Relaxed surfaces of LuAgSn (P-62m)

Miller indices refer to the conventional cell with roughly a = 7.3 Å, c = 4.4 Å. A slab's termination, or an adsorbate's site, needn't be the most stable one. Unless it was free, the lattice is the bulk crystal's, which may come from another functional.

A (11-21) slab (12 Ag, 12 Lu and 12 Sn atoms), relaxed in r2SCAN with the first 18 atoms held:
36
Lattice="8.5126 0 0 -0.8053 8.4745 0 0 0 25.0922" pbc="T T F"
Sn 6.557 0.97 10.429
Sn 0.345 6.619 10.429
Lu 7.28 3.969 10.623
Lu 3.262 7.623 10.623
Ag 4.217 2.329 11.122
Ag 1.92 4.418 11.122
Lu 0.962 1.057 11.447
Sn 4.601 5.059 11.834
Ag 6.518 7.166 11.853
Sn 3.451 0.675 13.239
Sn 0.345 3.499 13.239
Lu 6.368 1.678 13.432
Lu 1.068 6.498 13.432
Ag 6.518 4.859 13.931
Ag 4.22 6.948 13.931
Lu 3.262 3.587 14.257
Sn 6.902 7.589 14.643
Ag 1.111 1.221 14.663
Sn 6.774 4.175 7.447
Sn 3.515 7.138 7.447
Lu 5.029 1.623 7.932
Lu 1.14 5.16 7.932
Ag 8.232 2.01 8.47
Ag 1.223 8.385 8.47
Lu 6.298 6.925 8.691
Ag 4.309 4.738 8.879
Sn 2.35 2.584 8.965
Sn 5.816 3.171 16.234
Sn 2.606 6.09 16.234
Lu 4.068 0.597 16.257
Lu 0.21 4.106 16.257
Ag 7.369 0.957 16.699
Ag 0.255 7.427 16.699
Lu 5.549 6.102 16.798
Ag 3.271 3.596 17.186
Sn 1.468 1.614 17.54

A (11-21) slab (12 Ag, 12 Lu and 12 Sn atoms), relaxed in r2SCAN with the first 18 atoms held:
36
Lattice="8.5126 0 0 -0.8053 8.4745 0 0 0 25.0922" pbc="T T F"
Sn 6.774 4.175 6.197
Sn 3.515 7.138 6.197
Lu 5.029 1.623 6.682
Lu 1.14 5.16 6.682
Ag 8.232 2.01 7.22
Ag 1.223 8.385 7.22
Lu 6.298 6.925 7.441
Ag 4.309 4.738 7.629
Sn 2.35 2.584 7.715
Sn 6.557 0.97 9.179
Sn 0.345 6.619 9.179
Lu 7.28 3.969 9.373
Lu 3.262 7.623 9.373
Ag 4.217 2.329 9.872
Ag 1.92 4.418 9.872
Lu 0.962 1.057 10.197
Sn 4.601 5.059 10.584
Ag 6.518 7.166 10.603
Sn 3.469 0.673 12.009
Sn 0.341 3.517 12.009
Lu 6.347 1.712 12.252
Lu 1.104 6.481 12.252
Ag 6.43 4.762 12.748
Ag 4.133 6.852 12.748
Lu 3.285 3.612 13.022
Sn 6.89 7.576 13.291
Ag 1.12 1.231 13.396
Lu 4.049 0.583 15.029
Lu 0.197 4.086 15.029
Sn 5.804 3.157 15.087
Sn 2.594 6.077 15.087
Ag 7.346 0.904 15.397
Ag 0.205 7.399 15.397
Lu 5.575 6.13 15.528
Ag 3.237 3.559 15.957
Sn 1.431 1.574 16.284

A (11-21) slab (12 Ag, 12 Lu and 12 Sn atoms), relaxed in r2SCAN with the first 18 atoms held:
36
Lattice="8.5126 0 0 -0.8053 8.4745 0 0 0 25.0922" pbc="T T F"
Sn 1.468 1.614 6.302
Ag 3.271 3.596 6.657
Lu 5.549 6.102 7.044
Ag 7.369 0.957 7.143
Ag 0.255 7.427 7.143
Lu 4.068 0.597 7.585
Sn 5.816 3.171 7.608
Lu 0.21 4.106 7.585
Sn 2.606 6.09 7.608
Ag 1.111 1.221 9.179
Sn 6.902 7.589 9.199
Lu 3.262 3.587 9.586
Ag 6.518 4.859 9.911
Ag 4.22 6.948 9.911
Lu 6.368 1.678 10.41
Lu 1.068 6.498 10.41
Sn 3.451 0.675 10.603
Sn 0.345 3.499 10.603
Sn 4.57 5.025 12.026
Ag 6.477 7.121 12.038
Lu 1.056 1.161 12.489
Ag 4.202 2.306 12.758
Ag 1.898 4.402 12.758
Lu 7.247 4.046 13.25
Lu 3.342 7.597 13.25
Sn 6.62 0.994 13.37
Sn 0.364 6.684 13.37
Sn 2.412 2.652 14.967
Ag 4.374 4.809 15.002
Lu 6.371 7.005 15.211
Ag 8.276 2.046 15.363
Ag 1.254 8.432 15.363
Lu 5.109 1.668 15.892
Lu 1.178 5.244 15.892
Sn 6.832 4.223 16.412
Sn 3.557 7.201 16.412

A (11-21) slab with O added as an adsorbate (12 Ag, 12 Lu, 1 O and 12 Sn atoms), relaxed in r2SCAN with the first 18 atoms held:
37
Lattice="8.5126 0 0 -0.8053 8.4745 0 0 0 25.0922" pbc="T T F"
Sn 6.774 4.175 6.197
Sn 3.515 7.138 6.197
Lu 5.029 1.623 6.682
Lu 1.14 5.16 6.682
Ag 8.232 2.01 7.22
Ag 1.223 8.385 7.22
Lu 6.298 6.925 7.441
Ag 4.309 4.738 7.629
Sn 2.35 2.584 7.715
Sn 6.557 0.97 9.179
Sn 0.345 6.619 9.179
Lu 7.28 3.969 9.373
Lu 3.262 7.623 9.373
Ag 4.217 2.329 9.872
Ag 1.92 4.418 9.872
Lu 0.962 1.057 10.197
Sn 4.601 5.059 10.584
Ag 6.518 7.166 10.603
Sn 3.463 0.658 12.03
Sn 0.314 3.495 11.968
Lu 1.085 6.464 12.203
Lu 6.319 1.706 12.262
Ag 6.437 4.786 12.725
Ag 4.164 6.905 12.761
Lu 3.271 3.586 12.997
Sn 6.93 7.584 13.31
Ag 1.164 1.319 13.471
Sn 2.505 5.949 14.896
Sn 5.747 3.256 15.028
Lu 0.158 4.016 14.971
Lu 4.135 0.516 15.28
Ag 0.334 7.522 15.314
Ag 7.391 1.078 15.359
Lu 5.412 6.355 15.667
Ag 3.187 3.52 15.982
O 4.778 8.094 16.381
Sn 1.395 1.565 16.454

A (20-21) slab (24 Ag, 24 Lu and 24 Sn atoms), relaxed in r2SCAN with the first 34 atoms held:
72
Lattice="11.4551 0 0 -4.6163 13.7916 0 0 0 25.5026" pbc="T T F"
Sn 8.549 6.696 11.041
Sn 6.24 13.591 11.041
Lu 1.429 2.132 11.115
Lu -0.879 9.027 11.115
Ag 4.56 0.581 11.451
Sn 6.839 2.289 11.468
Ag 9.687 2.297 11.486
Lu 5.526 6.212 11.468
Ag 2.252 7.477 11.451
Sn 4.531 9.185 11.468
Ag 7.379 9.193 11.486
Lu 3.218 13.107 11.468
Lu -0.202 5.42 11.822
Lu -2.51 12.316 11.822
Sn 2.821 4.778 11.896
Sn 0.513 11.674 11.896
Ag 7.98 4.561 12.751
Ag 5.671 11.457 12.751
Sn 2.821 0.944 13.607
Sn 0.513 7.84 13.607
Lu 4.849 3.276 13.681
Lu 2.54 10.172 13.681
Lu 11.254 0.46 14.034
Ag 7.98 1.726 14.016
Sn 10.258 3.434 14.034
Lu 8.945 7.356 14.034
Ag 5.671 8.621 14.016
Sn 7.95 10.329 14.034
Ag 1.651 3.442 14.052
Ag -0.657 10.337 14.052
Lu 3.218 6.564 14.387
Lu 0.91 13.46 14.387
Sn 6.24 5.923 14.462
Sn 3.932 12.819 14.462
Sn 5.294 5.462 8.238
Ag -1.113 9.025 8.18
Sn 2.88 12.396 8.255
Lu 9.242 0.993 8.832
Sn 3.38 1.292 8.784
Sn 1.237 7.875 8.753
Lu 7.044 7.871 8.776
Lu 2.236 4.971 8.925
Lu -0.187 12.167 8.95
Ag 6.202 0.944 9.068
Sn -0.581 3.549 9.109
Ag -0.984 6.281 9.069
Ag 4.027 7.789 9.073
Sn -3.071 10.6 9.092
Ag -3.246 13.33 9.118
Lu 7.852 4.308 9.384
Lu 5.409 11.227 9.377
Ag 4.614 3.437 10.149
Ag 2.197 10.267 10.065
Ag 0.004 5.698 15.431
Ag -2.404 12.592 15.363
Lu 8.256 4.457 16.127
Lu 5.997 11.413 16.115
Sn 6.283 2.023 16.389
Ag 0.053 2.656 16.432
Ag 4.958 4.44 16.434
Sn 4.017 9.133 16.411
Ag -2.194 9.604 16.429
Ag 2.518 11.422 16.384
Lu 3.179 1.481 16.575
Lu 0.767 8.625 16.554
Lu 9.09 0.912 16.692
Sn 2.224 4.39 16.746
Lu 6.766 7.809 16.704
Sn -0.142 11.587 16.713
Sn -1.85 6.946 17.23
Sn 0.473 0.047 17.284
Ag 3.412 6.708 17.332

A (20-21) slab (24 Ag, 24 Lu and 24 Sn atoms), relaxed in r2SCAN with the first 37 atoms held:
72
Lattice="11.4551 0 0 -4.6163 13.7916 0 0 0 25.5026" pbc="T T F"
Ag 3.412 6.708 6.92
Sn 0.473 0.047 6.969
Sn -1.85 6.946 7.023
Sn 2.224 4.39 7.507
Lu 6.766 7.809 7.548
Sn -0.142 11.587 7.54
Lu 9.09 0.912 7.561
Lu 3.179 1.481 7.678
Lu 0.767 8.625 7.699
Ag 0.053 2.656 7.821
Ag 4.958 4.44 7.819
Sn 4.017 9.133 7.842
Ag -2.194 9.604 7.824
Sn 6.283 2.023 7.863
Ag 2.518 11.422 7.869
Lu 8.256 4.457 8.125
Lu 5.997 11.413 8.138
Ag 0.004 5.698 8.822
Ag -2.404 12.592 8.889
Sn 6.24 5.923 9.791
Sn 3.932 12.819 9.791
Lu 3.218 6.564 9.865
Lu 0.91 13.46 9.865
Lu 11.254 0.46 10.218
Ag 7.98 1.726 10.236
Ag 1.651 3.442 10.201
Sn 10.258 3.434 10.218
Lu 8.945 7.356 10.218
Ag 5.671 8.621 10.236
Ag -0.657 10.337 10.201
Sn 7.95 10.329 10.218
Sn 2.821 0.944 10.646
Lu 4.849 3.276 10.572
Sn 0.513 7.84 10.646
Lu 2.54 10.172 10.572
Ag 7.98 4.561 11.501
Ag 5.671 11.457 11.501
Sn 2.854 4.781 12.359
Sn 0.513 11.66 12.383
Lu -2.497 12.281 12.434
Lu -0.157 5.362 12.454
Sn 6.914 2.262 12.825
Ag 9.82 2.449 12.792
Lu 5.536 6.18 12.829
Sn 4.535 9.203 12.82
Ag 7.48 9.329 12.819
Lu 3.191 13.025 12.822
Ag 4.455 0.594 12.882
Ag 2.164 7.49 12.865
Sn 8.592 6.745 13.147
Sn 6.253 13.637 13.171
Lu 1.529 2.144 13.278
Lu -0.762 9.024 13.25
Ag 4.655 3.41 14.117
Ag 2.204 10.259 14.244
Lu 7.924 4.358 14.84
Lu 5.473 11.27 14.867
Ag -3.214 13.357 15.114
Ag 6.208 0.927 15.199
Sn -0.529 3.576 15.219
Ag -0.96 6.315 15.169
Ag 4.065 7.775 15.185
Sn -3.024 10.628 15.242
Lu 2.304 4.99 15.349
Lu -0.15 12.181 15.342
Lu 9.243 1.029 15.369
Lu 7.101 7.882 15.452
Sn 3.418 1.311 15.596
Sn 1.282 7.878 15.611
Sn 5.361 5.461 16.021
Sn 2.933 12.402 16.017
Ag -1.081 9.03 16.15

A (20-21) slab with O added as an adsorbate (24 Ag, 24 Lu, 1 O and 24 Sn atoms), relaxed in r2SCAN with the first 37 atoms held:
73
Lattice="11.4551 0 0 -4.6163 13.7916 0 0 0 25.5026" pbc="T T F"
Ag -1.113 9.025 6.93
Sn 5.294 5.462 6.988
Sn 2.88 12.396 7.005
Sn 3.38 1.292 7.534
Sn 1.237 7.875 7.503
Lu 7.044 7.871 7.526
Lu 9.242 0.993 7.582
Lu 2.236 4.971 7.675
Lu -0.187 12.167 7.7
Ag 6.202 0.944 7.818
Ag -0.984 6.281 7.819
Ag 4.027 7.789 7.823
Sn -3.071 10.6 7.842
Sn -0.581 3.549 7.859
Ag -3.246 13.33 7.868
Lu 7.852 4.308 8.134
Lu 5.409 11.227 8.127
Ag 2.197 10.267 8.815
Ag 4.614 3.437 8.899
Sn 8.549 6.696 9.791
Sn 6.24 13.591 9.791
Lu 1.429 2.132 9.865
Lu -0.879 9.027 9.865
Ag 4.56 0.581 10.201
Sn 6.839 2.289 10.218
Ag 9.687 2.297 10.236
Lu 5.526 6.212 10.218
Ag 2.252 7.477 10.201
Sn 4.531 9.185 10.218
Ag 7.379 9.193 10.236
Lu 3.218 13.107 10.218
Sn 2.821 4.778 10.646
Lu -0.202 5.42 10.572
Sn 0.513 11.674 10.646
Lu -2.51 12.316 10.572
Ag 7.98 4.561 11.501
Ag 5.671 11.457 11.501
Sn 0.47 7.804 12.348
Sn 2.811 0.938 12.357
Lu 2.525 10.112 12.41
Lu 4.872 3.217 12.454
Sn 7.979 10.315 12.737
Ag 7.824 1.738 12.799
Sn 10.237 3.401 12.793
Lu 11.291 0.381 12.855
Ag 1.728 3.518 12.875
Lu 8.942 7.338 12.872
Ag 5.577 8.678 12.854
Ag -0.564 10.409 12.912
Sn 6.175 5.962 13.196
Sn 3.908 12.793 13.194
Lu 3.112 6.492 13.255
Lu 0.832 13.396 13.287
Ag -2.403 12.563 14.123
Ag -0.054 5.654 14.174
Lu 8.169 4.429 14.831
Ag 0.024 2.609 15.148
Sn 3.772 9.057 15.057
Lu 6.069 11.182 15.076
Ag 2.458 11.443 15.134
Sn 6.216 2.002 15.197
Ag 4.86 4.412 15.151
Lu 0.655 8.589 15.304
Ag -2.175 9.58 15.275
Lu 9.035 0.862 15.43
Lu 3.09 1.47 15.361
Sn 2.125 4.392 15.624
Sn -0.201 11.602 15.628
Lu 6.659 7.919 15.691
Sn -1.902 6.859 15.97
Sn 0.435 0.031 16.053
Ag 3.428 6.672 16.189
O 6.972 9.803 16.227

A (20-21) slab with O added as an adsorbate (24 Ag, 24 Lu, 1 O and 24 Sn atoms), relaxed in r2SCAN with the first 37 atoms held:
73
Lattice="11.4551 0 0 -4.6163 13.7916 0 0 0 25.5026" pbc="T T F"
Ag 3.412 6.708 6.92
Sn 0.473 0.047 6.969
Sn -1.85 6.946 7.023
Sn 2.224 4.39 7.507
Lu 6.766 7.809 7.548
Sn -0.142 11.587 7.54
Lu 9.09 0.912 7.561
Lu 3.179 1.481 7.678
Lu 0.767 8.625 7.699
Ag 0.053 2.656 7.821
Ag 4.958 4.44 7.819
Sn 4.017 9.133 7.842
Ag -2.194 9.604 7.824
Sn 6.283 2.023 7.863
Ag 2.518 11.422 7.869
Lu 8.256 4.457 8.125
Lu 5.997 11.413 8.138
Ag 0.004 5.698 8.822
Ag -2.404 12.592 8.889
Sn 6.24 5.923 9.791
Sn 3.932 12.819 9.791
Lu 3.218 6.564 9.865
Lu 0.91 13.46 9.865
Lu 11.254 0.46 10.218
Ag 7.98 1.726 10.236
Ag 1.651 3.442 10.201
Sn 10.258 3.434 10.218
Lu 8.945 7.356 10.218
Ag 5.671 8.621 10.236
Ag -0.657 10.337 10.201
Sn 7.95 10.329 10.218
Sn 2.821 0.944 10.646
Lu 4.849 3.276 10.572
Sn 0.513 7.84 10.646
Lu 2.54 10.172 10.572
Ag 7.98 4.561 11.501
Ag 5.671 11.457 11.501
Sn 2.855 4.78 12.346
Sn 0.54 11.673 12.354
Lu -2.476 12.282 12.413
Lu -0.178 5.361 12.451
Sn 6.931 2.234 12.788
Ag 9.842 2.41 12.788
Sn 4.474 9.199 12.764
Ag 4.459 0.603 12.876
Lu 5.538 6.23 12.866
Ag 2.115 7.471 12.917
Ag 7.39 9.298 12.86
Lu 3.237 12.973 12.862
Sn 8.577 6.775 13.188
Sn 6.267 13.583 13.209
Lu 1.532 2.132 13.275
Lu -0.757 9.031 13.265
Ag 4.689 3.421 14.067
Ag 2.207 10.269 14.229
Lu 7.939 4.342 14.803
Ag -0.897 6.315 15.146
Sn -2.839 10.692 15.053
Lu 5.497 10.994 15.126
Ag -3.2 13.396 15.135
Ag 6.257 0.949 15.164
Sn -0.503 3.577 15.198
Ag 4.011 7.717 15.229
Lu 2.351 5.032 15.338
Lu -0.099 12.205 15.322
Lu 9.302 1.007 15.397
Sn 3.459 1.338 15.584
Sn 1.275 7.938 15.668
Lu 7.041 8.038 15.711
Sn 5.388 5.41 15.984
Sn 2.923 12.427 16.035
Ag -1.15 8.972 16.198
O 5.655 9.346 16.268

A (20-21) slab (24 Ag, 24 Lu and 24 Sn atoms), relaxed in r2SCAN with the first 37 atoms held:
72
Lattice="11.4551 0 0 -4.6163 13.7916 0 0 0 25.5026" pbc="T T F"
Ag -1.113 9.025 6.93
Sn 5.294 5.462 6.988
Sn 2.88 12.396 7.005
Sn 3.38 1.292 7.534
Sn 1.237 7.875 7.503
Lu 7.044 7.871 7.526
Lu 9.242 0.993 7.582
Lu 2.236 4.971 7.675
Lu -0.187 12.167 7.7
Ag 6.202 0.944 7.818
Ag -0.984 6.281 7.819
Ag 4.027 7.789 7.823
Sn -3.071 10.6 7.842
Sn -0.581 3.549 7.859
Ag -3.246 13.33 7.868
Lu 7.852 4.308 8.134
Lu 5.409 11.227 8.127
Ag 2.197 10.267 8.815
Ag 4.614 3.437 8.899
Sn 8.549 6.696 9.791
Sn 6.24 13.591 9.791
Lu 1.429 2.132 9.865
Lu -0.879 9.027 9.865
Ag 4.56 0.581 10.201
Sn 6.839 2.289 10.218
Ag 9.687 2.297 10.236
Lu 5.526 6.212 10.218
Ag 2.252 7.477 10.201
Sn 4.531 9.185 10.218
Ag 7.379 9.193 10.236
Lu 3.218 13.107 10.218
Sn 2.821 4.778 10.646
Lu -0.202 5.42 10.572
Sn 0.513 11.674 10.646
Lu -2.51 12.316 10.572
Ag 7.98 4.561 11.501
Ag 5.671 11.457 11.501
Sn 2.809 0.933 12.359
Sn 0.512 7.817 12.379
Lu 2.538 10.128 12.428
Lu 4.861 3.209 12.459
Lu 11.287 0.448 12.82
Ag 7.819 1.797 12.806
Sn 10.234 3.451 12.838
Lu 9.002 7.278 12.835
Ag 5.468 8.655 12.808
Sn 7.919 10.26 12.812
Ag 1.717 3.508 12.867
Ag -0.585 10.401 12.872
Sn 6.184 5.941 13.163
Sn 3.877 12.855 13.151
Lu 3.126 6.486 13.259
Lu 0.821 13.409 13.283
Ag -2.419 12.544 14.118
Ag 0.014 5.682 14.244
Lu 5.909 11.408 14.814
Lu 8.16 4.455 14.88
Ag 2.485 11.426 15.108
Sn 6.223 2.011 15.216
Ag 0.053 2.617 15.185
Ag 4.912 4.452 15.17
Sn 3.964 9.121 15.245
Ag -2.184 9.565 15.175
Lu 3.116 1.45 15.349
Lu 0.725 8.607 15.343
Lu 9.052 0.915 15.406
Lu 6.744 7.827 15.406
Sn 2.187 4.361 15.619
Sn -0.18 11.565 15.579
Sn -1.896 6.908 16.011
Sn -4.193 13.788 16.028
Ag 3.376 6.693 16.17
